Relaxed structures: I-42d CuBSe2(110) on R-3m Bi2Se3(0001)

3 cells of CuBSe2(110) on 7 of Bi2Se3(0001), with [1-10] along [10-10]; the film is strained by +0.4% and −3.7% in the plane and +0.8% along its normal. The learned potential PET-MAD placed the film on the substrate, for up to three pairs of terminations. DFT then relaxed up to 6 Å on each side of the interface, with the rest of the substrate held and the rest of the film rigid, and the same atoms of each slab alone.

The interface (30 B, 42 Bi, 30 Cu and 123 Se atoms), relaxed in r2SCAN+rVV10:
225
Lattice="0 7.1838 0 -14.5165 -3.5919 0 0 0 60.48" pbc="T T F"
Se -14.508 -3.585 6.663
Se -12.434 0.007 6.663
Se -8.287 0.007 6.663
Se -4.139 0.007 6.663
Se -10.361 3.599 6.663
Se -6.213 3.599 6.663
Se -2.066 3.599 6.663
Bi -12.436 -2.388 8.201
Bi -14.51 1.204 8.201
Bi -10.363 1.204 8.201
Bi -6.215 1.204 8.201
Bi -2.067 1.204 8.201
Bi -8.289 4.795 8.201
Bi -4.141 4.795 8.201
Se -14.511 -1.194 10.138
Se -10.364 -1.194 10.138
Se -6.216 -1.194 10.138
Se -12.438 2.398 10.138
Se -8.29 2.398 10.138
Se -4.142 2.398 10.138
Se -2.069 5.99 10.138
Bi -12.443 0 12.057
Bi -8.295 0 12.057
Bi -4.148 0 12.057
Bi 0 0 12.057
Bi -10.369 3.592 12.057
Bi -6.221 3.592 12.057
Bi -2.074 3.592 12.057
Se -12.443 -2.395 13.616
Se -10.369 1.197 13.616
Se -6.221 1.197 13.616
Se -2.074 1.197 13.616
Se -8.295 4.789 13.616
Se -4.148 4.789 13.616
Se 0 4.789 13.616
Se -10.369 -1.197 16.362
Se -6.221 -1.197 16.362
Se -12.443 2.395 16.362
Se -8.295 2.395 16.362
Se -4.148 2.395 16.362
Se 0 2.395 16.362
Se -2.074 5.987 16.362
Bi -12.443 0 17.921
Bi -8.295 0 17.921
Bi -4.148 0 17.921
Bi 0 0 17.921
Bi -10.369 3.592 17.921
Bi -6.221 3.592 17.921
Bi -2.074 3.592 17.921
Se -12.443 -2.395 19.857
Se -10.369 1.197 19.857
Se -6.221 1.197 19.857
Se -2.074 1.197 19.857
Se -8.295 4.789 19.857
Se -4.148 4.789 19.857
Se 0 4.789 19.857
Bi -10.369 -1.197 21.792
Bi -6.221 -1.197 21.792
Bi -12.443 2.395 21.792
Bi -8.295 2.395 21.792
Bi -4.148 2.395 21.792
Bi 0 2.395 21.792
Bi -2.074 5.987 21.792
Se -12.443 0 23.351
Se -8.295 0 23.351
Se -4.148 0 23.351
Se 0 0 23.351
Se -10.369 3.592 23.351
Se -6.221 3.592 23.351
Se -2.074 3.592 23.351
Se -12.443 -2.395 26.098
Se -10.369 1.197 26.098
Se -6.221 1.197 26.098
Se -2.074 1.197 26.098
Se -8.295 4.789 26.098
Se -4.148 4.789 26.098
Se 0 4.789 26.098
Bi -10.369 -1.197 27.656
Bi -6.221 -1.197 27.656
Bi -12.443 2.395 27.656
Bi -8.295 2.395 27.656
Bi -4.148 2.395 27.656
Bi 0 2.395 27.656
Bi -2.074 5.987 27.656
Se -12.434 0.003 29.6
Se -8.308 0.01 29.585
Se -4.139 -0.016 29.595
Se -0.004 0.008 29.555
Se -10.373 3.57 29.585
Se -6.216 3.6 29.572
Se -2.084 3.59 29.594
Bi -12.45 -2.414 31.496
Bi -14.514 1.215 31.509
Bi -6.23 1.187 31.5
Bi -2.078 1.181 31.51
Bi -8.293 4.775 31.485
Bi -4.149 4.779 31.532
Bi -10.382 1.191 31.553
Se -10.383 -1.254 33.036
Se -14.503 -1.155 33.012
Se -6.254 -1.18 33.041
Se -4.129 2.344 33.066
Se -12.46 2.385 33.108
Se -8.269 2.408 33.071
Se -2.088 5.969 33.09
Se -0.246 0.626 35.783
Se -9.901 0.696 35.775
Se -5.077 4.26 35.797
Se -5.42 0.276 36.489
Se -0.589 3.833 36.474
Se -10.252 3.874 36.483
Cu -9.144 -1.255 36.713
Cu -13.95 2.269 36.683
Cu -4.277 2.308 36.698
B -14.148 -1.52 36.904
B -9.278 2.126 36.905
B -4.454 5.704 36.906
Cu -10.928 0.656 37.907
Cu -1.246 0.654 37.918
Cu -6.089 4.263 37.928
Se -12.469 -1.304 38.031
Se -7.616 2.306 38.049
Se -2.779 5.885 38.039
B -6.472 0.6 38.232
B -11.313 4.186 38.224
B -1.631 4.181 38.223
Se -7.61 -1.117 38.439
Se -12.443 2.463 38.434
Se -2.765 2.463 38.441
Se -5.235 0.696 39.925
Se -10.077 4.288 39.921
Se -0.396 4.286 39.92
B -8.828 -1.276 40.108
Cu -13.635 -1.244 40.105
B -13.663 2.313 40.104
Cu -8.805 2.347 40.11
B -3.987 2.315 40.108
Cu -3.958 5.941 40.104
Se -10.059 0.378 40.23
Se -0.374 0.379 40.233
Se -5.213 3.973 40.234
Se -7.632 -1.405 41.793
Se -12.471 2.187 41.793
Se -2.793 2.187 41.793
B -11.247 0.543 41.97
Cu -6.365 0.542 41.971
B -1.569 0.543 41.97
Cu -11.204 4.133 41.971
B -6.408 4.135 41.97
Cu -1.526 4.133 41.971
Se -12.468 -1.101 42.152
Se -7.629 2.491 42.152
Se -2.791 6.083 42.152
Se -10.049 0.696 43.668
Se -0.371 0.696 43.668
Se -5.21 4.288 43.668
B -13.666 -1.253 43.851
Cu -8.784 -1.252 43.852
Cu -13.623 2.34 43.852
B -8.827 2.338 43.851
Cu -3.945 2.34 43.852
B -3.988 5.93 43.851
Se -5.212 0.392 44.028
Se -10.051 3.984 44.028
Se -0.373 3.984 44.028
Se -12.471 -1.405 45.549
Se -7.632 2.187 45.549
Se -2.793 5.779 45.549
Cu -11.204 0.542 45.727
B -6.408 0.543 45.727
Cu -1.526 0.542 45.727
B -11.247 4.135 45.727
Cu -6.365 4.133 45.727
B -1.569 4.135 45.727
Se -7.629 -1.101 45.908
Se -12.468 2.491 45.908
Se -2.791 2.491 45.908
Se -5.21 0.696 47.425
Se -10.049 4.288 47.425
Se -0.371 4.288 47.425
Cu -13.623 -1.252 47.609
B -8.827 -1.253 47.607
B -13.666 2.338 47.607
Cu -8.784 2.34 47.609
B -3.988 2.338 47.607
Cu -3.945 5.932 47.609
Se -10.051 0.392 47.784
Se -0.373 0.392 47.784
Se -5.212 3.984 47.784
Se -7.633 -1.412 49.349
Se -12.471 2.18 49.349
Se -2.794 2.18 49.349
B -11.248 0.523 49.466
B -1.57 0.523 49.466
Cu -6.374 0.56 49.457
B -6.409 4.114 49.466
Cu -11.213 4.152 49.457
Cu -1.535 4.152 49.457
Se -12.5 -1.093 49.653
Se -7.661 2.499 49.653
Se -2.822 6.091 49.653
Se -10.023 0.664 51.132
Se -0.345 0.664 51.132
Se -5.184 4.256 51.132
B -13.751 -1.205 51.35
B -8.912 2.387 51.35
B -4.073 5.979 51.35
Se -5.231 0.496 51.536
Se -10.069 4.088 51.536
Se -0.392 4.088 51.536
Cu -8.504 -1.15 51.676
Cu -13.342 2.442 51.676
Cu -3.665 2.442 51.676
B -6.868 0.33 52.722
B -11.707 3.922 52.722
B -2.029 3.922 52.722
Cu -11.589 0.552 52.819
Cu -1.911 0.552 52.819
Cu -6.75 4.144 52.819
Se -12.682 -1.504 53.085
Se -7.843 2.088 53.085
Se -3.004 5.68 53.085
Se -7.486 -1.114 53.834
Se -12.325 2.478 53.834
Se -2.647 2.478 53.834

The strained slab of I-42d CuBSe2(110) alone (30 B, 30 Cu and 60 Se atoms), relaxed in r2SCAN+rVV10:
120
Lattice="0 7.1838 0 -14.5165 -3.5919 0 0 0 32" pbc="T T F"
Se -9.89 0.697 6.936
Se -0.213 0.697 6.936
Se -5.051 4.29 6.937
Se -5.412 0.292 7.703
Se -10.25 3.883 7.704
Se -0.573 3.883 7.704
Cu -9.156 -1.229 7.951
Cu -13.995 2.363 7.95
Cu -4.317 2.363 7.95
B -14.121 -1.473 8.091
B -9.281 2.118 8.091
B -4.443 5.711 8.091
Cu -10.91 0.661 9.083
Cu -1.233 0.661 9.083
Cu -6.072 4.253 9.083
Se -12.461 -1.29 9.253
Se -7.622 2.302 9.253
Se -2.783 5.893 9.253
B -6.466 0.601 9.443
B -11.306 4.193 9.444
B -1.628 4.193 9.444
Se -12.434 2.468 9.65
Se -2.756 2.468 9.65
Se -7.595 -1.124 9.65
Se -5.231 0.699 11.138
Se -10.069 4.291 11.138
Se -0.392 4.291 11.139
B -8.817 -1.276 11.319
Cu -13.637 -1.244 11.323
B -13.656 2.316 11.319
Cu -8.799 2.348 11.323
B -3.978 2.316 11.319
Cu -3.96 5.94 11.323
Se -10.052 0.379 11.435
Se -0.374 0.38 11.435
Se -5.213 3.971 11.435
Se -7.625 -1.401 13.005
Se -12.464 2.191 13.005
Se -2.787 2.191 13.005
B -11.24 0.547 13.182
Cu -6.358 0.546 13.183
B -1.562 0.547 13.182
Cu -11.197 4.138 13.183
B -6.401 4.139 13.182
Cu -1.519 4.138 13.183
Se -12.461 -1.096 13.364
Se -7.622 2.496 13.364
Se -2.784 6.087 13.364
Se -10.042 0.7 14.88
Se -0.364 0.7 14.88
Se -5.203 4.292 14.88
B -13.659 -1.249 15.063
Cu -8.777 -1.248 15.064
Cu -13.616 2.344 15.064
B -8.82 2.343 15.063
Cu -3.938 2.344 15.064
B -3.981 5.935 15.063
Se -5.205 0.396 15.239
Se -10.044 3.988 15.239
Se -0.366 3.988 15.239
Se -12.464 -1.401 16.761
Se -7.625 2.191 16.761
Se -2.787 5.783 16.761
Cu -11.197 0.546 16.939
B -6.401 0.547 16.939
Cu -1.519 0.546 16.939
B -11.24 4.139 16.939
Cu -6.358 4.138 16.939
B -1.562 4.139 16.939
Se -7.622 -1.096 17.12
Se -12.461 2.496 17.12
Se -2.784 2.496 17.12
Se -5.203 0.7 18.637
Se -10.042 4.292 18.637
Se -0.364 4.292 18.637
Cu -13.616 -1.248 18.821
B -8.82 -1.249 18.819
B -13.659 2.343 18.819
Cu -8.777 2.344 18.821
B -3.981 2.343 18.819
Cu -3.938 5.936 18.821
Se -10.044 0.396 18.996
Se -0.366 0.396 18.996
Se -5.205 3.988 18.996
Se -7.626 -1.407 20.561
Se -12.464 2.185 20.561
Se -2.787 2.185 20.561
B -11.241 0.527 20.678
B -1.563 0.527 20.678
Cu -6.367 0.564 20.669
B -6.402 4.119 20.678
Cu -11.206 4.156 20.669
Cu -1.528 4.156 20.669
Se -12.493 -1.088 20.865
Se -7.654 2.504 20.865
Se -2.815 6.096 20.865
Se -10.016 0.668 22.344
Se -0.338 0.668 22.344
Se -5.177 4.26 22.344
B -13.744 -1.2 22.562
B -8.905 2.392 22.562
B -4.066 5.983 22.562
Se -5.224 0.501 22.748
Se -10.062 4.093 22.748
Se -0.385 4.093 22.748
Cu -8.496 -1.146 22.887
Cu -13.335 2.446 22.887
Cu -3.658 2.446 22.887
B -6.861 0.335 23.934
B -11.7 3.927 23.934
B -2.022 3.927 23.934
Cu -11.582 0.556 24.031
Cu -1.904 0.556 24.031
Cu -6.743 4.148 24.031
Se -12.675 -1.499 24.297
Se -7.836 2.093 24.297
Se -2.997 5.684 24.297
Se -7.479 -1.11 25.046
Se -12.318 2.482 25.046
Se -2.64 2.482 25.046
